Relaxed structures from a DFT study of NEtMe2 adsorbed on α-cristobalite SiO2(101) with 4.9 single silanols per nm²

They can include metastable forms and reference structures, such as a clean host or a free molecule. Learned potentials proposed many of the starting structures, and made any amorphous part.

A slab (C4H27NO64Si32), relaxed in r2SCAN+rVV10 with the first 40 atoms held:
128
Lattice="12.8567 0 0 -2.0524 12.6918 0 0 0 29" pbc="T T F"
H 7.08 2.814 5
H 3.353 5.987 5
H -0.375 9.16 5
H 8.755 12.333 5
H 1.73 0.184 5.474
H 10.859 3.357 5.474
H 7.132 6.53 5.474
H 3.405 9.703 5.474
O 5.86 1.102 6.332
O 2.133 4.275 6.332
O 11.262 7.448 6.332
O 7.535 10.621 6.332
Si 6.589 2.542 6.355
Si 2.862 5.715 6.355
Si -0.866 8.888 6.355
Si 8.264 12.061 6.355
Si 2.254 0.294 6.843
O 9.267 0.518 6.773
Si 11.383 3.467 6.843
O 5.539 3.691 6.773
Si 7.656 6.64 6.843
O 1.812 6.864 6.773
Si 3.929 9.813 6.843
O 10.941 10.037 6.773
O 0 2.816 6.898
O 9.129 5.989 6.898
O 5.402 9.162 6.898
O 1.675 12.335 6.898
Si 5.232 0.017 7.345
O 2.383 1.84 7.29
Si 1.505 3.19 7.345
O 11.512 5.013 7.29
Si 10.634 6.363 7.345
O 7.785 8.186 7.29
Si 6.907 9.536 7.345
O 4.058 11.358 7.29
O 7.806 2.577 7.414
O 4.078 5.75 7.414
O 0.351 8.923 7.414
O 9.48 12.096 7.414
Si 5.371 4.891 7.847
Si 9.105 1.722 7.857
O 10.411 2.671 7.864
O 6.679 5.841 7.866
Si 1.652 8.066 7.853
O 2.953 9.022 7.862
Si 10.779 11.237 7.857
O -0.774 12.191 7.864
O 5.266 0.654 8.825
O 1.527 3.823 8.827
O 10.687 6.984 8.83
O 6.933 10.168 8.829
O 5.105 4.316 9.331
O 8.908 1.183 9.371
O 1.474 7.502 9.356
O 10.581 10.68 9.363
O 0.083 2.148 10.247
O 9.204 5.319 10.218
O 5.487 8.483 10.236
O 1.743 11.671 10.214
Si 4.585 0.393 10.256
Si 0.862 3.571 10.27
Si 10.012 6.72 10.269
Si 6.273 9.899 10.272
O 3.562 1.593 10.592
O -0.155 4.773 10.614
O 8.997 7.942 10.567
O 5.256 11.107 10.619
Si 5.633 4.493 10.848
Si 9.359 1.39 10.914
Si 1.935 7.71 10.896
Si 11.04 10.867 10.907
O 7.103 3.851 10.968
O -0.333 10.281 11.141
O 10.835 0.787 11.16
O 3.407 7.104 11.155
O 5.766 6.051 11.256
O 2.046 9.276 11.283
O -1.725 12.429 11.317
O 5.737 0.397 11.394
Si 12.386 1.136 11.392
O 9.447 2.938 11.364
O 2.026 3.579 11.395
Si 8.605 4.329 11.361
O 11.153 6.725 11.414
Si 4.963 7.445 11.376
O 7.43 9.9 11.404
Si 1.214 10.654 11.368
Si 3.342 2.71 11.746
Si 8.754 9.026 11.744
O 8.321 0.56 11.846
O 4.615 3.704 11.834
Si -0.362 5.892 11.777
O 0.875 6.933 11.829
O 10.005 10.05 11.847
Si 5.013 12.237 11.752
O -0.255 1.85 12.849
O 8.686 5.111 12.762
O 5.22 8.125 12.838
O 1.439 11.379 12.817
H 8.67 7.292 13.14
H 6.138 8.095 13.144
O 8.43 8.232 13.129
H 3.277 1.036 13.226
H 0.655 1.854 13.177
O 3.022 1.965 13.162
H -0.535 4.202 13.2
O -0.512 5.166 13.219
H 2.338 11.323 13.167
O 4.681 11.522 13.181
H 5.015 10.627 13.307
H 6.784 2.764 13.412
H 8.704 4.531 13.641
H 9.265 1.913 14.118
H 7.142 1.433 14.522
C 6.719 2.435 14.451
H 10.637 2.938 14.538
H 5.661 2.368 14.705
C 9.648 2.613 14.858
N 8.768 3.777 14.962
C 7.403 3.418 15.384
H 6.834 4.351 15.419
H 10.318 5.081 15.486
H 9.742 2.095 15.824
C 9.344 4.773 15.866
H 8.691 5.646 15.905
H 7.431 3.016 16.41
H 9.462 4.375 16.883

A slab (C4H27NO64Si32), relaxed in r2SCAN+rVV10 with the first 40 atoms held:
128
Lattice="12.8567 0 0 -2.0524 12.6918 0 0 0 29" pbc="T T F"
H 7.08 2.814 5
H 3.353 5.987 5
H -0.375 9.16 5
H 8.755 12.333 5
H 1.73 0.184 5.474
H 10.859 3.357 5.474
H 7.132 6.53 5.474
H 3.405 9.703 5.474
O 5.86 1.102 6.332
O 2.133 4.275 6.332
O 11.262 7.448 6.332
O 7.535 10.621 6.332
Si 6.589 2.542 6.355
Si 2.862 5.715 6.355
Si -0.866 8.888 6.355
Si 8.264 12.061 6.355
Si 2.254 0.294 6.843
O 9.267 0.518 6.773
Si 11.383 3.467 6.843
O 5.539 3.691 6.773
Si 7.656 6.64 6.843
O 1.812 6.864 6.773
Si 3.929 9.813 6.843
O 10.941 10.037 6.773
O 0 2.816 6.898
O 9.129 5.989 6.898
O 5.402 9.162 6.898
O 1.675 12.335 6.898
Si 5.232 0.017 7.345
O 2.383 1.84 7.29
Si 1.505 3.19 7.345
O 11.512 5.013 7.29
Si 10.634 6.363 7.345
O 7.785 8.186 7.29
Si 6.907 9.536 7.345
O 4.058 11.358 7.29
O 7.806 2.577 7.414
O 4.078 5.75 7.414
O 0.351 8.923 7.414
O 9.48 12.096 7.414
Si 1.649 8.065 7.849
Si 9.104 1.718 7.855
O 10.407 2.673 7.864
Si 5.375 4.893 7.852
O 6.682 5.843 7.865
O 2.954 9.018 7.865
Si 10.781 11.239 7.853
O -0.774 12.195 7.862
O 5.269 0.661 8.823
O 1.538 3.834 8.822
O 10.636 6.981 8.839
O 6.947 10.17 8.823
O 1.43 7.495 9.344
O 8.912 1.143 9.354
O 5.151 4.33 9.35
O 10.607 10.677 9.358
O 0.065 2.168 10.212
O 1.79 11.652 10.213
Si 4.608 0.386 10.262
Si 0.862 3.578 10.256
O 9.21 5.348 10.329
Si 10 6.763 10.307
O 5.528 8.48 10.25
Si 6.291 9.907 10.268
O 3.569 1.573 10.608
O -0.148 4.786 10.601
O 5.252 11.107 10.579
O 9.007 7.987 10.655
Si 9.383 1.343 10.893
Si 5.644 4.511 10.882
Si 1.949 7.681 10.864
Si 11.093 10.896 10.889
O 3.418 7.048 11.042
O 10.864 0.745 11.126
O 7.111 3.873 11.066
O -0.292 10.283 11.132
O 9.484 2.904 11.285
O 5.757 6.058 11.323
O 2.075 9.242 11.269
O -1.649 12.464 11.264
O 5.76 0.398 11.398
Si 12.406 1.138 11.359
O 2.021 3.573 11.388
Si 8.634 4.275 11.404
O 11.186 6.766 11.411
Si 4.95 7.465 11.381
O 7.45 9.957 11.39
Si 1.26 10.632 11.363
Si 3.337 2.704 11.743
Si 5.029 12.215 11.738
O 8.345 0.528 11.835
O 4.607 3.7 11.834
Si -0.353 5.9 11.761
O 0.92 6.9 11.841
Si 8.785 9.129 11.792
O 10.053 10.126 11.85
O -0.238 1.854 12.813
O 5.138 8.195 12.807
O 1.501 11.333 12.819
O 8.694 4.886 12.905
H 2.418 11.319 13.129
O 4.691 11.447 13.138
H 0.663 1.815 13.163
O 2.997 1.993 13.171
H -0.484 4.215 13.222
O -0.596 5.173 13.194
H 9.537 5.217 13.231
H 5.013 10.536 13.203
H 3.322 1.094 13.297
O 8.601 8.487 13.267
H 7.736 8.097 13.428
H 4.746 7.681 13.643
H 2.612 6.094 13.781
H 4.071 5.1 13.855
H 2.648 8.916 13.946
C 3.431 5.775 14.423
H 1.501 7.776 14.655
H 6.011 5.841 14.945
N 4.222 6.929 14.86
C 2.288 8.495 14.887
H 3.019 5.228 15.283
H 1.837 9.301 15.466
C 5.41 6.484 15.589
C 3.432 7.874 15.666
H 6.006 7.351 15.876
H 4.121 8.656 15.997
H 5.143 5.925 16.495
H 3.059 7.367 16.57

A slab (C4H27NO64Si32), relaxed in r2SCAN+rVV10 with the first 40 atoms held:
128
Lattice="12.8567 0 0 -2.0524 12.6918 0 0 0 29" pbc="T T F"
H 7.08 2.814 5
H 3.353 5.987 5
H -0.375 9.16 5
H 8.755 12.333 5
H 1.73 0.184 5.474
H 10.859 3.357 5.474
H 7.132 6.53 5.474
H 3.405 9.703 5.474
O 5.86 1.102 6.332
O 2.133 4.275 6.332
O 11.262 7.448 6.332
O 7.535 10.621 6.332
Si 6.589 2.542 6.355
Si 2.862 5.715 6.355
Si -0.866 8.888 6.355
Si 8.264 12.061 6.355
Si 2.254 0.294 6.843
O 9.267 0.518 6.773
Si 11.383 3.467 6.843
O 5.539 3.691 6.773
Si 7.656 6.64 6.843
O 1.812 6.864 6.773
Si 3.929 9.813 6.843
O 10.941 10.037 6.773
O 0 2.816 6.898
O 9.129 5.989 6.898
O 5.402 9.162 6.898
O 1.675 12.335 6.898
Si 5.232 0.017 7.345
O 2.383 1.84 7.29
Si 1.505 3.19 7.345
O 11.512 5.013 7.29
Si 10.634 6.363 7.345
O 7.785 8.186 7.29
Si 6.907 9.536 7.345
O 4.058 11.358 7.29
O 7.806 2.577 7.414
O 4.078 5.75 7.414
O 0.351 8.923 7.414
O 9.48 12.096 7.414
Si 9.104 1.719 7.849
O 10.408 2.672 7.866
Si 5.379 4.893 7.853
O 6.681 5.849 7.863
Si 1.65 8.064 7.855
O 2.953 9.019 7.864
Si 10.777 11.239 7.852
O -0.773 12.189 7.865
O 5.234 0.635 8.839
O 1.543 3.822 8.824
O 10.67 7.007 8.823
O 6.94 10.18 8.822
O 8.884 1.147 9.342
O 10.553 10.676 9.35
O 5.205 4.33 9.358
O 1.458 7.489 9.354
O 9.245 5.304 10.213
O 5.468 8.512 10.212
Si 4.598 0.417 10.306
O 0.126 2.133 10.255
Si 0.889 3.56 10.269
Si 10.009 6.731 10.261
Si 6.264 9.922 10.256
O 1.756 11.694 10.328
O -0.15 4.76 10.58
O 8.969 7.917 10.608
O 5.253 11.129 10.601
O 3.604 1.64 10.655
Si 9.403 1.333 10.863
Si 5.691 4.549 10.889
Si 1.928 7.688 10.893
Si 11.046 10.855 10.881
O 10.872 0.7 11.041
O 7.163 3.936 11.132
O 3.409 7.09 11.126
O -0.344 10.217 11.065
O 9.53 2.894 11.266
O 5.805 6.117 11.265
O 2.03 9.25 11.285
O -1.698 12.402 11.325
O 5.783 0.419 11.411
Si 12.403 1.117 11.384
O 2.048 3.61 11.392
Si 8.715 4.284 11.362
O 11.162 6.744 11.397
Si 4.951 7.483 11.359
O 7.423 9.918 11.387
Si 1.18 10.621 11.403
Si -0.373 5.869 11.738
Si 8.739 9.048 11.743
O 8.374 0.552 11.839
Si 3.383 2.781 11.793
O 4.652 3.779 11.85
O 0.891 6.874 11.835
O 10.01 10.043 11.832
Si 5.049 12.244 11.761
O -0.269 1.843 12.812
O 8.957 4.984 12.819
O 5.164 8.2 12.812
O 1.238 11.232 12.904
H 9.875 4.97 13.128
O -0.712 5.103 13.139
H -0.39 4.193 13.207
H 6.065 8.16 13.162
O 8.398 8.339 13.171
H 4.917 10.56 13.223
O 4.807 11.518 13.195
H 2.081 11.564 13.23
O 3.2 2.139 13.267
H 8.725 7.441 13.3
H 2.335 1.75 13.43
H 12.189 1.33 13.645
H 8.031 12.396 13.747
H 10.052 2.527 13.921
H 9.505 11.427 13.859
C 8.841 12.093 14.409
H 8.92 1.359 14.609
N 11.654 0.571 14.858
C 9.686 2.095 14.854
H -1.448 12.209 14.978
H 8.419 11.543 15.262
H 9.208 2.889 15.428
C -0.021 0.149 15.61
C 10.831 1.499 15.651
H 0.554 1.027 15.908
H 11.498 2.296 15.993
H 10.455 0.983 16.549
H 10.51 12.277 16.512

A slab (C4H27NO64Si32), relaxed in r2SCAN+rVV10 with the first 40 atoms held:
128
Lattice="12.8567 0 0 -2.0524 12.6918 0 0 0 29" pbc="T T F"
H 7.08 2.814 5
H 3.353 5.987 5
H -0.375 9.16 5
H 8.755 12.333 5
H 1.73 0.184 5.474
H 10.859 3.357 5.474
H 7.132 6.53 5.474
H 3.405 9.703 5.474
O 5.86 1.102 6.332
O 2.133 4.275 6.332
O 11.262 7.448 6.332
O 7.535 10.621 6.332
Si 6.589 2.542 6.355
Si 2.862 5.715 6.355
Si -0.866 8.888 6.355
Si 8.264 12.061 6.355
Si 2.254 0.294 6.843
O 9.267 0.518 6.773
Si 11.383 3.467 6.843
O 5.539 3.691 6.773
Si 7.656 6.64 6.843
O 1.812 6.864 6.773
Si 3.929 9.813 6.843
O 10.941 10.037 6.773
O 0 2.816 6.898
O 9.129 5.989 6.898
O 5.402 9.162 6.898
O 1.675 12.335 6.898
Si 5.232 0.017 7.345
O 2.383 1.84 7.29
Si 1.505 3.19 7.345
O 11.512 5.013 7.29
Si 10.634 6.363 7.345
O 7.785 8.186 7.29
Si 6.907 9.536 7.345
O 4.058 11.358 7.29
O 7.806 2.577 7.414
O 4.078 5.75 7.414
O 0.351 8.923 7.414
O 9.48 12.096 7.414
Si 9.104 1.719 7.849
O 10.408 2.672 7.865
Si 5.379 4.893 7.853
O 6.681 5.848 7.863
Si 1.65 8.064 7.855
O 2.953 9.019 7.864
Si 10.777 11.239 7.852
O -0.773 12.188 7.865
O 5.234 0.634 8.839
O 1.544 3.827 8.821
O 10.67 7.008 8.823
O 6.94 10.18 8.822
O 8.891 1.148 9.345
O 10.552 10.675 9.349
O 5.204 4.331 9.359
O 1.458 7.49 9.354
O 0.127 2.137 10.248
O 9.241 5.309 10.215
O 5.469 8.514 10.214
Si 4.599 0.419 10.308
Si 0.888 3.566 10.265
Si 10.009 6.735 10.262
Si 6.264 9.925 10.257
O 1.755 11.697 10.333
O -0.152 4.764 10.577
O 8.971 7.923 10.608
O 5.253 11.133 10.601
O 3.607 1.644 10.654
Si 9.407 1.338 10.866
Si 5.689 4.55 10.89
Si 1.928 7.69 10.893
Si 11.047 10.856 10.879
O 10.877 0.709 11.054
O 7.162 3.938 11.133
O 3.409 7.092 11.127
O -0.344 10.216 11.062
O 9.529 2.899 11.268
O 5.803 6.118 11.266
O 2.03 9.252 11.284
O -1.693 12.405 11.317
O 5.784 0.422 11.412
Si 12.413 1.122 11.382
O 2.049 3.619 11.386
Si 8.713 4.288 11.364
O 11.161 6.746 11.398
Si 4.951 7.484 11.361
O 7.423 9.921 11.388
Si 1.178 10.621 11.404
Si -0.374 5.871 11.737
Si 8.739 9.053 11.743
O 8.376 0.556 11.84
Si 3.38 2.785 11.791
O 0.89 6.876 11.835
O 10.009 10.05 11.834
Si 5.051 12.247 11.762
O 4.652 3.779 11.853
O -0.24 1.849 12.807
O 8.954 4.988 12.821
O 5.163 8.201 12.814
O 1.23 11.228 12.907
H 9.872 4.973 13.131
O -0.711 5.101 13.137
H -0.386 4.192 13.201
H 6.064 8.164 13.164
O 8.4 8.342 13.171
H 4.911 10.562 13.221
O 4.813 11.521 13.196
H 2.063 11.583 13.231
O 3.179 2.14 13.262
H 8.726 7.444 13.298
H 2.295 1.792 13.421
H 12.229 1.335 13.649
H 8.059 12.435 13.79
H 10.131 2.564 13.945
H 9.521 11.446 13.87
C 8.878 12.121 14.435
H 8.991 1.422 14.663
N 11.717 0.589 14.867
C 9.775 2.146 14.889
H -1.398 12.202 14.954
H 8.467 11.577 15.296
H 9.322 2.952 15.466
C 0.051 0.153 15.596
C 10.923 1.534 15.67
H 0.644 1.024 15.879
H 11.609 2.32 15.996
H 10.592 12.288 16.506
H 10.554 1.029 16.576

A slab (C4H27NO64Si32), relaxed in r2SCAN+rVV10 with the first 40 atoms held:
128
Lattice="12.8567 0 0 -2.0524 12.6918 0 0 0 29" pbc="T T F"
H 7.08 2.814 5
H 3.353 5.987 5
H -0.375 9.16 5
H 8.755 12.333 5
H 1.73 0.184 5.474
H 10.859 3.357 5.474
H 7.132 6.53 5.474
H 3.405 9.703 5.474
O 5.86 1.102 6.332
O 2.133 4.275 6.332
O 11.262 7.448 6.332
O 7.535 10.621 6.332
Si 6.589 2.542 6.355
Si 2.862 5.715 6.355
Si -0.866 8.888 6.355
Si 8.264 12.061 6.355
Si 2.254 0.294 6.843
O 9.267 0.518 6.773
Si 11.383 3.467 6.843
O 5.539 3.691 6.773
Si 7.656 6.64 6.843
O 1.812 6.864 6.773
Si 3.929 9.813 6.843
O 10.941 10.037 6.773
O 0 2.816 6.898
O 9.129 5.989 6.898
O 5.402 9.162 6.898
O 1.675 12.335 6.898
Si 5.232 0.017 7.345
O 2.383 1.84 7.29
Si 1.505 3.19 7.345
O 11.512 5.013 7.29
Si 10.634 6.363 7.345
O 7.785 8.186 7.29
Si 6.907 9.536 7.345
O 4.058 11.358 7.29
O 7.806 2.577 7.414
O 4.078 5.75 7.414
O 0.351 8.923 7.414
O 9.48 12.096 7.414
Si 10.773 11.237 7.847
Si 9.107 1.719 7.853
O 10.408 2.676 7.863
Si 5.377 4.891 7.857
O 6.681 5.846 7.864
Si 1.65 8.068 7.857
O 2.956 9.017 7.864
O -0.775 12.187 7.866
O 5.285 0.638 8.83
O 1.53 3.822 8.83
O 10.668 7.001 8.825
O 6.929 10.169 8.827
O 10.508 10.662 9.331
O 8.929 1.155 9.356
O 5.179 4.332 9.362
O 1.456 7.529 9.371
O 0.083 2.139 10.237
O 9.196 5.326 10.215
O 5.484 8.496 10.246
O 1.746 11.667 10.217
Si 4.609 0.376 10.268
Si 0.871 3.555 10.273
Si 9.987 6.74 10.256
Si 6.264 9.919 10.27
O 3.595 1.599 10.566
O -0.145 4.764 10.619
O 8.964 7.941 10.592
O 5.247 11.121 10.613
Si 11.036 10.84 10.848
Si 9.389 1.364 10.895
Si 5.638 4.521 10.906
Si 1.906 7.738 10.914
O -0.352 10.198 10.969
O 7.121 3.934 11.141
O 10.861 0.758 11.156
O 3.381 7.136 11.165
O 9.501 2.931 11.282
O 5.731 6.083 11.313
O -1.688 12.398 11.255
O 5.749 0.38 11.415
Si 12.417 1.1 11.376
O 2.027 3.555 11.404
Si 8.669 4.308 11.368
O 11.138 6.744 11.394
Si 4.934 7.483 11.392
O 1.993 9.286 11.362
O 7.427 9.927 11.395
Si 1.15 10.677 11.362
Si 3.352 2.681 11.743
Si 8.743 9.058 11.746
O 8.329 0.588 11.829
O 4.602 3.706 11.847
Si -0.389 5.894 11.752
O 0.866 6.91 11.846
O 10.017 10.051 11.834
Si 5.039 12.239 11.776
O -0.183 1.779 12.839
O 8.893 5.031 12.818
O 5.157 8.195 12.848
O 1.233 11.457 12.762
H 3.269 0.946 13.14
H 0.735 1.747 13.146
O 3.029 1.887 13.129
H 9.793 4.975 13.168
O -0.721 5.18 13.181
H 8.683 7.387 13.23
H 6.068 8.195 13.172
O 8.419 8.313 13.161
H 4.887 10.548 13.2
O 4.886 11.511 13.217
H -0.383 4.286 13.31
H -0.659 9.139 13.437
H 1.277 10.873 13.64
H 1.829 8.245 14.104
H -0.291 7.794 14.528
C -0.705 8.801 14.475
H 3.22 9.256 14.492
H 11.098 8.742 14.751
C 2.235 8.943 14.834
N 1.368 10.116 14.955
C 0.008 9.769 15.402
H -0.549 10.708 15.455
H 2.94 11.405 15.451
H 2.343 8.426 15.799
C 1.97 11.105 15.849
H 1.327 11.984 15.9
H 0.051 9.359 16.424
H 2.104 10.705 16.863
